Relaxed structures from a DFT study of one Kr atom in amorphous SiO2 of low density

They can include metastable forms, forms that only their symmetry keeps from distorting, and reference structures, such as a clean host or a free molecule. Many lattices were held, and may come from another functional. Learned potentials proposed many of the starting structures, and made any amorphous part.

A cell of the film with one added Kr (1 Kr, 72 O and 36 Si atoms), relaxed in r2SCAN+rVV10:
109
Lattice="12.4494 0.5335 -0.5064 0.535 12.3085 0.1234 -0.499 0.114 12.1183" pbc="T T T"
O 7.372 6.505 -0.151
O 11.61 1.93 -0.053
Si 7.771 3.3 0.032
Si 11.568 10.517 0.016
Si 4.259 9.177 0.051
Si 10.766 3.228 0.4
O 11.155 6.374 0.631
O 9.198 2.828 0.656
Si 6.323 5.66 0.769
O 2.9 9.683 0.762
O 10.345 10.084 0.977
O 6.945 4.2 1.1
Si 2.036 6.283 1.246
O 1.204 7.674 1.218
O 5.16 8.567 1.252
O 0.423 10.145 1.476
O 11.467 3.982 1.668
Si 1.676 9.161 1.669
Si 11.978 5.532 1.771
O 1.121 5.14 1.934
O 3.412 6.604 2.05
O 6.007 6.345 2.204
Si 4.8 7.411 2.341
Si 10.275 9.871 2.578
O 11.248 8.664 3.032
O 8.726 9.588 2.998
O 11.696 6.114 3.248
O 2.124 9.091 3.21
O 10.769 11.209 3.375
O 4.613 8.129 3.767
O 6.623 10.902 4.021
Si 11.671 7.507 4.077
O 3.949 10.668 4.079
Si 3.402 9.139 4.19
Si 7.946 10.026 4.348
O 9.507 0.93 4.787
Si 5.252 11.237 4.831
Si 10.372 11.658 4.88
O 4.68 0.523 5.015
O 0.677 7.246 5.231
O 7.491 8.757 5.226
O 10.569 7.47 5.262
O 8.997 10.876 5.267
O 7.012 1.648 5.529
O 2.91 8.65 5.633
O 9.015 3.323 5.732
Si 8.601 1.761 5.824
O 11.545 11.296 5.922
Si 5.594 1.222 6.17
Si 1.689 7.871 6.338
O 5.211 10.45 6.255
O 4.823 2.494 6.792
O 7.529 5.271 6.783
Si 10.193 7.045 6.775
Si 7.436 8.475 6.817
Si 8.867 4.401 6.925
O 10.095 5.431 6.879
O 6.196 7.457 7.079
Si 12.465 10.796 7.137
O 2.299 6.655 7.223
O 8.841 7.791 7.242
O 0.921 9.004 7.194
O 8.9 1.214 7.334
O 6.402 12.408 7.451
O 5.17 5.002 7.647
Si 5.969 10.849 7.629
Si 6.422 5.989 7.713
O 7.222 9.82 7.714
O 11.358 7.448 7.795
Si 4.47 3.58 7.94
O 2.906 4.027 7.886
O 0.938 11.482 8.235
O 8.76 3.607 8.335
Si 2.376 5.494 8.357
O 11.578 10.276 8.408
Si 8.654 2.03 8.722
O 0.88 5.28 8.921
O 4.987 10.717 8.894
Si 12.333 6.942 8.971
O 7.194 1.633 9.282
O 6.822 6.263 9.255
O 4.925 2.96 9.376
O 3.328 5.982 9.579
Si 12.369 9.699 9.715
O 9.802 1.738 9.788
Si 1.364 11.668 9.807
O 0.655 7.759 9.932
O 2.926 12.072 9.923
Si 5.821 1.82 10.128
Si 4.45 11.551 10.175
O 4.92 0.486 10.28
O 11.603 6.369 10.259
O -0.134 0.416 10.456
O 1.112 10.228 10.528
Si 7.563 5.975 10.641
O 9.055 6.579 10.573
Si 10.915 1.106 10.756
O 7.558 4.363 10.86
O 11.339 9.545 10.955
Si 3.334 6.436 11.116
Si 10.404 5.988 11.22
O 3.503 8.053 11.152
O 10.324 4.376 11.274
O 4.46 10.539 11.438
O 10.814 12.024 11.386
O 6.304 2.228 11.628
Kr 2.231 2.611 11.919
O 4.507 5.677 11.942
O 1.952 5.986 11.854

A cell of the film with one added Kr (1 Kr, 72 O and 36 Si atoms), relaxed in r2SCAN+rVV10:
109
Lattice="12.5069 0.0057 0.1266 0.0006 11.9632 -0.1631 0.1262 -0.1593 12.4645" pbc="T T T"
O 10.301 1.186 0.101
Si 12.242 10.35 0.181
O 6.241 5.516 0.259
O 3.644 3.17 0.619
Si 6.964 1.173 0.68
Si 3.819 1.57 0.718
Si 7.488 6.391 0.798
O 0.573 11.528 0.808
O 5.381 1.218 1.108
O 3.251 5.661 1.135
Si 2.482 7.08 1.129
Si 12.103 5.764 1.182
O 0.89 6.726 1.198
O 11.232 9.573 1.184
Si 9.76 1.119 1.647
O 8.54 5.43 1.563
O 2.804 0.94 1.788
O 8.141 1.343 1.78
O 10.866 6.562 1.852
O 7.038 7.543 1.859
O 12.249 4.351 1.976
Si 1.592 11.914 2.017
O 10.124 11.678 2.212
O 10.517 2.313 2.4
O 2.96 8.005 2.353
Si 10.272 10.072 2.397
O 8.785 9.421 2.461
O 2.238 10.546 2.565
Si 9.626 5.912 2.679
Si 11.273 3.582 3.022
Si 7.913 8.191 3.07
O 0.744 0.721 3.311
Si 2.404 9.151 3.346
O 10.159 4.653 3.533
O 8.948 7.045 3.608
O 11.032 9.608 3.736
O 0.971 8.63 3.863
O 12.201 3.076 4.223
O 6.93 8.586 4.284
Si 0.329 1.664 4.544
O 3.402 9.371 4.584
Si 12.152 9.093 4.763
O 11.726 0.892 5.533
O 1.594 2.015 5.481
O 11.653 7.825 5.628
O 12.5 10.348 5.746
O 9.96 11.014 5.81
Si 6.79 8.94 5.857
O 7.41 10.427 6.061
Si 3.726 9.515 6.154
Si 11.45 11.508 6.185
O 5.251 8.996 6.336
O 3.484 11.05 6.632
O 7.669 7.901 6.771
Si 8.746 10.848 6.847
Si 1.751 2.445 7.03
Kr 9.755 3.479 6.975
O 2.733 8.609 7.034
O 1.86 4.036 7.202
O 12.309 5.763 7.245
Si 11.716 7.276 7.152
O 3.036 1.609 7.561
O 10.193 7.29 7.681
O 8.558 0.285 7.769
O 11.531 11.784 7.78
O 0.46 2.013 7.919
Si 8.82 8.102 7.921
O 0.244 8.198 7.901
O 9.138 9.694 7.927
Si 2.996 0.043 8.003
Si 1.047 5.179 8
O 2.105 6.387 8.223
Si 1.842 7.99 8.214
O 1.499 11.687 8.405
Si 0.138 0.62 8.679
O 3.987 11.79 9.067
Si 8.377 0.458 9.352
O 0.493 4.617 9.437
O 8.296 7.635 9.362
O 7.909 1.985 9.563
O 2.291 8.642 9.643
O 7.287 11.32 9.668
O 9.687 0.157 10.208
O 12.124 0.946 10.31
O 5.459 1.638 10.39
O 6.613 4.096 10.369
O 6.121 6.707 10.484
Si 4.524 0.331 10.634
Si 6.803 2.518 10.599
O 0.997 6.758 10.741
Si 7.453 7.622 10.717
Si 0.694 5.189 10.936
Si 1.808 8.097 11.098
Si 6.792 10.687 11.076
O 5.213 10.984 11.131
Si 10.923 0.286 11.208
O 4.292 4.862 11.208
Si 5.843 5.269 11.179
O 7.082 9.123 11.164
O 11.456 10.794 11.465
O 3.456 0.802 11.747
O 1.855 4.352 11.715
O 0.886 9.17 11.84
O 8.275 6.939 11.945
O 7.313 2.24 12.108
O 11.942 5.194 12.089
O 2.945 7.686 12.184
O 7.444 11.527 12.303
Si 3.316 4.397 12.413

A cell of the film with one added Kr (1 Kr, 72 O and 36 Si atoms), relaxed in r2SCAN+rVV10:
109
Lattice="12.5069 0.0057 0.1266 0.0006 11.9632 -0.1631 0.1262 -0.1593 12.4645" pbc="T T T"
O 10.323 1.177 0.104
Si 12.253 10.338 0.177
O 6.247 5.511 0.264
O 3.657 3.158 0.615
Si 6.982 1.163 0.676
Si 3.834 1.558 0.712
Si 7.498 6.383 0.8
O 0.586 11.516 0.804
O 5.397 1.21 1.101
O 3.26 5.649 1.133
Si 2.494 7.068 1.126
Si 12.116 5.753 1.185
O 0.902 6.716 1.198
O 11.245 9.563 1.182
Si 9.776 1.11 1.647
O 8.549 5.421 1.566
O 2.818 0.926 1.782
O 8.158 1.334 1.778
O 10.877 6.551 1.852
O 7.05 7.539 1.86
O 12.265 4.343 1.983
Si 1.605 11.902 2.013
O 10.14 11.669 2.213
O 2.976 7.994 2.348
O 10.531 2.305 2.399
Si 10.286 10.063 2.396
O 8.799 9.413 2.461
O 2.25 10.534 2.563
Si 9.636 5.902 2.68
Si 11.286 3.572 3.026
Si 7.926 8.184 3.071
O 0.757 0.71 3.308
Si 2.418 9.138 3.343
O 10.172 4.644 3.536
O 8.961 7.037 3.608
O 11.047 9.596 3.734
O 0.986 8.614 3.856
O 12.209 3.06 4.229
O 6.944 8.581 4.284
Si 0.342 1.649 4.545
O 3.414 9.357 4.582
Si 12.167 9.076 4.759
O 11.744 0.875 5.539
O 1.609 2 5.477
O 11.669 7.807 5.622
O 12.521 10.329 5.743
O 9.983 10.99 5.817
Si 6.806 8.937 5.857
O 7.427 10.422 6.064
Si 3.739 9.502 6.152
Si 11.472 11.487 6.189
O 5.266 8.991 6.335
O 3.495 11.037 6.627
O 7.684 7.897 6.769
Si 8.764 10.84 6.851
Si 1.764 2.431 7.027
O 2.749 8.593 7.033
Si 11.725 7.262 7.147
O 1.862 4.023 7.199
O 12.305 5.744 7.249
Kr 5.231 5.243 7.293
O 3.052 1.601 7.557
O 10.203 7.287 7.677
O 8.587 0.284 7.765
O 11.558 11.758 7.785
O 0.473 1.993 7.915
Si 8.831 8.096 7.923
O 0.255 8.186 7.893
O 9.144 9.689 7.939
Si 3.017 0.034 8
Si 1.048 5.163 8
O 2.106 6.371 8.22
Si 1.852 7.976 8.209
O 1.525 11.675 8.412
Si 0.16 0.602 8.682
O 4.017 11.784 9.057
Si 8.397 0.462 9.346
O 0.501 4.601 9.438
O 8.307 7.618 9.36
O 7.922 1.988 9.548
O 2.3 8.626 9.639
O 7.309 11.322 9.666
O 9.705 0.168 10.208
O 12.149 0.931 10.313
O 5.475 1.637 10.388
O 6.63 4.093 10.379
O 6.128 6.704 10.49
Si 4.546 0.325 10.627
Si 6.821 2.515 10.594
O 1.006 6.743 10.74
Si 7.465 7.613 10.717
Si 0.704 5.174 10.936
Si 1.816 8.083 11.094
Si 6.814 10.682 11.071
O 5.235 10.979 11.125
Si 10.941 0.279 11.209
O 4.302 4.854 11.206
Si 5.852 5.265 11.182
O 7.104 9.118 11.157
O 11.463 10.782 11.463
O 3.473 0.791 11.74
O 1.866 4.337 11.713
O 0.895 9.158 11.834
O 8.285 6.93 11.947
O 7.337 2.225 12.1
O 11.954 5.179 12.093
O 2.955 7.674 12.18
O 7.463 11.516 12.303
Si 3.327 4.385 12.41

A cell of the film with one added Kr (1 Kr, 72 O and 36 Si atoms), relaxed in r2SCAN+rVV10:
109
Lattice="12.5069 0.0057 0.1266 0.0006 11.9632 -0.1631 0.1262 -0.1593 12.4645" pbc="T T T"
O 10.319 1.191 0.114
Si 12.254 10.354 0.185
O 6.255 5.524 0.27
O 3.654 3.175 0.624
Si 6.986 1.18 0.675
Si 3.833 1.575 0.712
Si 7.502 6.4 0.809
O 0.59 11.527 0.815
O 5.399 1.229 1.087
O 3.265 5.667 1.142
Si 2.495 7.085 1.133
Si 12.118 5.767 1.195
O 0.904 6.73 1.207
O 11.24 9.583 1.188
O 8.553 5.438 1.575
Si 9.773 1.126 1.658
O 2.822 0.939 1.783
O 8.154 1.349 1.785
O 10.881 6.567 1.863
O 7.052 7.555 1.869
O 12.265 4.357 1.994
Si 1.61 11.918 2.021
O 10.139 11.688 2.227
O 10.527 2.324 2.408
O 2.979 8.014 2.352
Si 10.286 10.081 2.406
O 8.799 9.432 2.473
O 2.256 10.554 2.579
Si 9.639 5.92 2.691
Si 11.284 3.588 3.037
Si 7.927 8.201 3.08
O 0.761 0.731 3.312
Si 2.421 9.154 3.352
O 10.172 4.662 3.547
O 8.963 7.056 3.617
O 11.051 9.61 3.741
O 0.988 8.628 3.861
O 12.206 3.074 4.24
O 6.943 8.595 4.294
Kr 5.343 0.592 4.43
Si 0.345 1.664 4.551
O 3.417 9.365 4.592
Si 12.17 9.088 4.766
O 11.752 0.886 5.547
O 1.614 2.018 5.482
O 11.672 7.818 5.628
O 12.525 10.34 5.752
O 9.989 11.003 5.824
Si 6.807 8.949 5.868
O 7.434 10.431 6.074
Si 3.737 9.51 6.163
Si 11.478 11.5 6.197
O 5.268 9.01 6.347
O 3.474 11.038 6.647
O 7.683 7.908 6.781
Si 8.772 10.85 6.86
Si 1.765 2.443 7.033
O 2.753 8.589 7.038
O 1.869 4.033 7.211
Si 11.728 7.271 7.154
O 12.31 5.753 7.257
O 3.05 1.607 7.564
O 10.205 7.295 7.681
O 8.589 0.295 7.77
O 11.559 11.771 7.793
O 0.472 2.007 7.919
Si 8.835 8.107 7.931
O 0.258 8.194 7.9
O 9.153 9.699 7.946
Si 3.011 0.043 8.016
Si 1.052 5.173 8.01
O 2.111 6.379 8.234
Si 1.855 7.983 8.217
O 1.521 11.694 8.439
Si 0.156 0.621 8.693
O 4.022 11.796 9.064
Si 8.397 0.473 9.351
O 0.5 4.612 9.448
O 8.314 7.633 9.37
O 7.925 2.001 9.551
O 2.299 8.639 9.646
O 7.306 11.335 9.668
O 9.701 0.176 10.218
O 12.138 0.958 10.32
O 5.48 1.65 10.396
O 6.63 4.108 10.379
O 6.134 6.717 10.496
Si 4.547 0.341 10.634
Si 6.826 2.53 10.598
O 1.001 6.759 10.747
Si 7.47 7.629 10.725
Si 0.703 5.189 10.945
Si 1.814 8.097 11.101
Si 6.814 10.697 11.076
O 5.236 10.996 11.135
Si 10.937 0.296 11.217
O 4.308 4.868 11.215
Si 5.857 5.278 11.189
O 7.103 9.134 11.162
O 11.471 10.801 11.468
O 3.47 0.811 11.74
O 1.869 4.357 11.721
O 0.894 9.171 11.844
O 8.288 6.949 11.957
O 7.348 2.244 12.102
O 11.955 5.192 12.104
O 2.954 7.687 12.185
O 7.468 11.533 12.304
Si 3.329 4.403 12.418

A cell of the film with one added Kr (1 Kr, 72 O and 36 Si atoms), relaxed in r2SCAN+rVV10:
109
Lattice="12.5069 0.0057 0.1266 0.0006 11.9632 -0.1631 0.1262 -0.1593 12.4645" pbc="T T T"
O 10.323 1.178 0.107
Si 12.252 10.341 0.176
O 6.248 5.513 0.27
O 3.655 3.163 0.631
Si 6.982 1.169 0.679
Si 3.833 1.562 0.721
Si 7.496 6.387 0.807
O 0.586 11.519 0.801
O 5.398 1.215 1.107
O 3.257 5.655 1.14
Si 2.492 7.076 1.13
Si 12.115 5.759 1.185
O 0.9 6.725 1.2
O 11.242 9.569 1.182
O 8.547 5.424 1.572
Si 9.777 1.114 1.65
O 2.818 0.925 1.789
O 8.158 1.338 1.781
O 10.875 6.556 1.852
O 7.049 7.542 1.867
O 12.265 4.349 1.984
Si 1.6 11.905 2.014
O 10.14 11.674 2.219
O 2.975 8.003 2.35
O 10.531 2.312 2.4
Si 10.287 10.068 2.4
O 8.8 9.418 2.467
O 2.237 10.536 2.568
Si 9.637 5.907 2.684
Si 11.286 3.578 3.028
Si 7.927 8.188 3.077
O 0.75 0.716 3.305
Si 2.415 9.142 3.349
O 10.173 4.65 3.539
O 8.961 7.042 3.613
O 11.053 9.6 3.735
O 0.988 8.61 3.869
O 12.208 3.065 4.231
O 6.944 8.584 4.29
Si 0.338 1.652 4.545
O 3.416 9.369 4.583
Kr 4.203 5.655 4.777
Si 12.168 9.079 4.764
O 11.738 0.878 5.539
O 1.606 2 5.478
O 11.662 7.814 5.63
O 12.521 10.334 5.745
O 9.982 10.989 5.822
Si 6.803 8.938 5.863
O 7.425 10.423 6.069
Si 3.738 9.512 6.155
Si 11.471 11.491 6.191
O 5.263 8.997 6.34
O 3.496 11.046 6.632
O 7.679 7.897 6.777
Si 8.762 10.841 6.856
Si 1.761 2.436 7.026
O 2.744 8.604 7.033
O 1.862 4.027 7.196
Si 11.722 7.267 7.154
O 12.304 5.749 7.255
O 3.051 1.608 7.559
O 10.2 7.29 7.684
O 8.585 0.286 7.768
O 11.556 11.764 7.786
O 0.47 1.999 7.915
Si 8.827 8.098 7.93
O 0.254 8.188 7.899
O 9.14 9.691 7.945
Si 3.016 0.042 8.004
Si 1.052 5.169 8
O 2.112 6.376 8.215
Si 1.853 7.981 8.21
O 1.523 11.684 8.415
Si 0.158 0.609 8.683
O 4.013 11.793 9.063
Si 8.395 0.465 9.35
O 0.508 4.604 9.439
O 8.304 7.621 9.367
O 7.921 1.991 9.554
O 2.302 8.629 9.641
O 7.306 11.325 9.668
O 9.703 0.17 10.211
O 12.145 0.938 10.314
O 5.476 1.64 10.396
O 6.625 4.098 10.379
O 6.125 6.708 10.498
Si 4.543 0.331 10.634
Si 6.82 2.52 10.599
O 1.016 6.743 10.742
Si 7.463 7.617 10.724
Si 0.708 5.175 10.939
Si 1.819 8.086 11.096
Si 6.811 10.687 11.074
O 5.232 10.983 11.129
Si 10.94 0.282 11.21
O 4.302 4.855 11.216
Si 5.851 5.267 11.19
O 7.101 9.124 11.162
O 11.465 10.785 11.46
O 3.473 0.799 11.748
O 1.866 4.335 11.72
O 0.892 9.158 11.835
O 8.282 6.935 11.954
O 7.336 2.234 12.106
O 11.956 5.185 12.093
O 2.957 7.681 12.184
O 7.461 11.524 12.304
Si 3.325 4.387 12.42

A cell of the film with one added Kr (1 Kr, 72 O and 36 Si atoms), relaxed in r2SCAN+rVV10:
109
Lattice="12.5069 0.0057 0.1266 0.0006 11.9632 -0.1631 0.1262 -0.1593 12.4645" pbc="T T T"
Si 3.41 4.645 0.027
O 6.547 5.5 0.135
Si 12.236 10.351 0.327
Si 6.928 1.116 0.614
Si 3.829 1.641 0.64
Si 7.668 6.532 0.657
O 3.579 3.235 0.805
O 5.367 1.251 1.044
O 0.453 11.474 1.11
O 3.611 5.807 1.156
Si 2.652 7.113 1.168
O 11.04 9.63 1.153
O 8.844 5.696 1.367
O 2.884 0.714 1.537
Si 12.294 5.697 1.535
O 1.144 6.561 1.46
Si 9.683 1.038 1.596
O 8.062 1.168 1.761
O 7.072 7.578 1.758
O 10.375 2.404 2.086
O 11.126 6.607 2.204
Si 1.629 0.028 2.261
O 3.021 8.229 2.272
O 10.138 11.726 2.349
O 12.29 4.301 2.381
O 8.671 9.521 2.522
Si 10.187 10.097 2.457
Si 9.697 6.012 2.708
O 2.178 10.715 2.921
Si 7.839 8.22 3.038
Si 11.037 3.499 3.063
O 1.008 1.198 3.181
Si 2.351 9.182 3.398
O 9.943 4.621 3.494
O 8.908 7.109 3.591
O 0.902 8.555 3.739
O 10.942 9.455 3.737
O 6.786 8.541 4.218
O 11.567 2.717 4.353
Si 0.335 1.778 4.515
Si 12.076 8.853 4.712
O 3.28 9.177 4.705
O 1.36 2.65 5.401
O 12.375 0.528 5.508
O 11.694 7.511 5.544
O 10.008 11.296 5.58
Si 6.756 8.988 5.778
O 12.335 9.995 5.835
O 7.484 10.445 5.842
Si 11.543 11.372 6.104
Si 3.669 9.47 6.235
O 5.253 9.126 6.351
Si 8.821 10.911 6.608
O 3.313 11.005 6.614
O 7.635 7.946 6.687
Si 1.597 2.592 6.995
Si 11.694 7.159 7.14
O 2.831 1.585 7.248
O 2.802 8.554 7.236
O 12.272 5.667 7.442
O 1.893 4.064 7.546
O 10.146 7.224 7.61
O 9.336 9.689 7.554
O 8.562 0.218 7.717
O 11.486 11.722 7.678
O 0.298 2.053 7.824
O 0.198 8.162 7.831
Si 8.841 8.162 7.772
Si 2.858 0.106 7.9
Si 0.997 5.182 8.275
Si 1.755 8.013 8.327
O 1.409 11.786 8.427
O 2.015 6.422 8.499
Si 12.508 0.659 8.715
O 3.935 0.095 9.066
Si 8.428 0.216 9.316
O 8.279 7.937 9.258
O 7.195 11.191 9.525
O 8.225 1.776 9.693
O 0.432 4.644 9.713
O 2.054 8.739 9.762
O 9.652 11.572 10.008
O 11.833 0.949 10.155
O 5.681 1.644 10.174
O 6.911 4.025 10.257
O 6.261 6.579 10.323
Si 4.55 0.523 10.459
Si 7.034 2.446 10.542
Si 7.416 7.703 10.582
O 0.735 6.884 10.938
Si 6.612 10.669 10.95
O 5.063 11.102 10.972
Si 10.853 0.073 11.131
Si 6.097 5.157 11.09
O 6.748 9.085 11.073
Si 0.717 5.286 11.173
Si 1.709 8.13 11.228
O 4.588 4.638 11.27
O 11.742 10.78 11.43
O 3.562 1.167 11.553
O 2.102 4.687 11.768
O 8.341 7.171 11.81
O 7.349 2.223 12.111
O 2.946 7.595 12.133
O 0.991 9.162 12.217
O 7.317 11.491 12.16
Kr 0.636 2.116 12.402
O 10.238 0.73 12.486
O 12.1 5.102 12.456

A cell of the film with one added Kr (1 Kr, 72 O and 36 Si atoms), relaxed in r2SCAN+rVV10:
109
Lattice="12.5069 0.0057 0.1266 0.0006 11.9632 -0.1631 0.1262 -0.1593 12.4645" pbc="T T T"
O 10.305 1.165 0.116
Si 12.283 10.332 0.22
O 6.293 5.481 0.252
O 3.731 3.158 0.591
Si 6.973 1.145 0.72
Si 3.845 1.558 0.755
Si 7.538 6.348 0.806
O 0.615 11.509 0.848
O 5.393 1.173 1.166
O 3.29 5.64 1.172
Si 12.142 5.743 1.194
O 0.929 6.702 1.227
Si 2.52 7.06 1.167
O 11.286 9.547 1.23
O 8.584 5.385 1.579
Si 9.779 1.091 1.667
O 2.794 1.01 1.839
O 8.161 1.317 1.808
O 10.903 6.534 1.868
O 7.074 7.493 1.871
O 12.28 4.317 1.964
Si 1.644 11.903 2.047
O 10.139 11.644 2.223
O 10.554 2.273 2.421
O 2.994 7.976 2.398
Si 10.292 10.04 2.42
O 8.808 9.378 2.458
O 2.374 10.55 2.53
Si 9.668 5.874 2.695
Si 11.323 3.546 3.023
Si 7.945 8.147 3.081
Si 2.456 9.166 3.349
O 0.787 0.628 3.388
O 10.214 4.618 3.549
O 8.984 7.005 3.622
O 0.987 8.72 3.826
O 11.009 9.575 3.783
O 12.287 3.045 4.199
O 6.966 8.544 4.299
Si 0.38 1.637 4.573
O 3.424 9.372 4.611
Si 12.177 9.104 4.779
O 1.638 1.984 5.519
O 11.745 0.923 5.569
O 11.761 7.805 5.642
O 12.489 10.36 5.771
O 9.957 11.069 5.801
Si 6.82 8.916 5.869
O 7.428 10.409 6.057
Si 3.759 9.509 6.179
Si 11.449 11.531 6.2
O 5.28 8.976 6.347
O 3.522 11.043 6.663
O 7.699 7.891 6.8
Si 8.756 10.855 6.843
Si 1.786 2.427 7.067
O 2.766 8.608 7.062
O 1.905 4.021 7.216
Si 11.772 7.268 7.171
O 12.347 5.747 7.286
O 3.061 1.589 7.619
O 10.238 7.303 7.664
O 8.543 0.27 7.798
O 11.522 11.797 7.797
Si 8.868 8.111 7.928
O 0.286 8.184 7.942
O 9.187 9.701 7.906
Si 3.005 0.016 8.039
O 0.484 2.01 7.951
Si 1.103 5.167 8.021
O 2.157 6.379 8.236
Si 1.887 7.981 8.246
O 1.493 11.662 8.402
Si 0.143 0.612 8.695
O 3.958 11.729 9.127
Si 8.381 0.399 9.387
O 8.371 7.674 9.389
Kr 9.816 4.516 9.543
O 0.581 4.594 9.462
O 7.896 1.914 9.62
O 2.342 8.629 9.676
O 7.306 11.242 9.697
O 9.703 0.101 10.23
O 12.133 0.923 10.331
O 5.453 1.563 10.438
O 6.575 4.029 10.373
O 6.207 6.666 10.467
Si 6.785 2.462 10.639
Si 4.519 0.259 10.687
Si 7.52 7.598 10.739
O 1.062 6.74 10.766
Si 0.753 5.173 10.96
Si 1.857 8.086 11.132
Si 6.808 10.637 11.117
Si 10.936 0.256 11.231
O 4.308 4.914 11.223
Si 5.876 5.247 11.178
O 7.116 9.077 11.232
O 5.225 10.912 11.165
O 11.486 10.777 11.513
O 3.468 0.731 11.816
O 1.894 4.327 11.756
O 0.923 9.156 11.864
O 8.339 6.901 11.962
O 11.987 5.19 12.096
O 7.294 2.224 12.156
O 2.986 7.68 12.229
O 7.451 11.508 12.327
Si 3.364 4.394 12.431

A cell of the film with one added Kr (1 Kr, 72 O and 36 Si atoms), relaxed in r2SCAN+rVV10:
109
Lattice="12.318 -0.1508 -0.2036 -0.1481 12.188 0.2682 -0.2065 0.2695 12.4608" pbc="T T T"
O 3.632 2.751 0.291
O 5.881 11.703 0.32
Si 11.789 1.927 0.436
O 5.235 9.147 0.436
O 9.292 11.204 0.506
Si 12.051 7.127 0.588
O 1.074 2.352 0.73
O 6.134 2.013 0.82
O 3.431 11.029 0.826
Si 5.067 3.234 0.862
O 10.886 3.18 0.85
Si 10.451 4.707 1.022
O 11.819 5.585 1.029
Si 4.274 7.987 1.045
Si 10.822 11.347 1.05
O 11.315 0.655 1.342
O 5.169 6.962 1.878
O 0.007 8.11 2.122
O 3.229 8.733 2.054
Si 2.852 10.316 2.156
O 11.058 10.252 2.211
O 1.255 10.464 2.166
O 4.939 3.705 2.385
O 9.616 4.843 2.39
Si 0.073 9.558 2.791
O 7.559 6.513 2.854
Si 6.016 6.872 3.242
Si 8.42 5.227 3.377
O 7.371 3.986 3.535
O 3.421 10.988 3.507
Si 5.751 4.067 3.731
O 5.43 5.619 4.112
O 5.921 8.241 4.105
O 0.35 9.253 4.344
O 3.526 1.006 4.665
O 9.083 5.64 4.796
O 5.266 3.058 4.87
Si 3.091 11.608 4.967
Kr 0.525 5.669 5.144
O 1.547 11.299 5.419
Si 4.287 2.049 5.642
O 9.957 8.071 5.595
Si 6.343 8.492 5.661
Si 0.965 9.801 5.733
Si 8.967 6.797 5.899
O 7.068 9.927 5.866
O 7.422 7.326 6.013
O 4.031 10.849 6.059
O 2.254 8.956 6.3
O 3.185 2.932 6.446
O 9.588 10.548 6.453
O 7.679 0.135 6.62
O 5.191 1.139 6.617
O 4.972 8.458 6.557
O 12.039 9.585 6.56
Si 10.473 9.195 6.675
Si 3.721 9.462 6.857
Si 8.039 10.771 6.862
O 9.437 6.187 7.336
Si 6.425 0.666 7.516
Si 2.9 3.036 8.032
O 10.183 8.546 8.144
O 7.92 10.221 8.387
O 1.887 1.857 8.459
O 6.809 1.925 8.476
O 2.259 4.453 8.521
O 3.624 9.704 8.45
Si 9.387 7.197 8.606
O 4.325 2.82 8.753
O 5.82 11.617 8.762
O 7.797 7.405 8.874
Si 5.749 2.646 9.473
Si 6.778 10.519 9.495
O 2.178 11.609 9.539
Si 1.603 0.805 9.643
O 0.02 0.455 9.663
Si 3.064 10.306 9.84
O 6.129 9.098 9.918
O 6.313 4.079 9.979
Si 2.377 5.026 10.042
O 10.012 6.677 10.002
O 1.876 6.551 10.2
Si 6.957 7.743 10.21
O 3.923 5.004 10.419
O 9.633 12.269 10.479
O 5.906 6.617 10.618
O 2.199 9.153 10.576
Si 11.306 0.36 10.674
O 5.447 1.715 10.763
Si 5.438 5.119 10.881
O 4.22 10.827 10.854
O 7.406 11.061 10.871
O 2.06 1.441 11.078
O 1.614 4.041 11.085
O 11.307 1.846 11.334
Si 2.037 7.726 11.307
O 8.058 7.81 11.409
Si 9.449 6.985 11.505
Si 8.458 12.045 11.579
O 7.846 1.236 11.713
Si 2.001 2.77 12.032
Si 6.27 1.268 12.082
O 11.526 11.48 12.141
O 0.725 7.729 12.218
O 9.313 5.556 12.274
O 3.305 7.475 12.305
O 10.486 7.913 12.326
O 5.488 4.716 12.443
Si 4.549 10.892 12.429
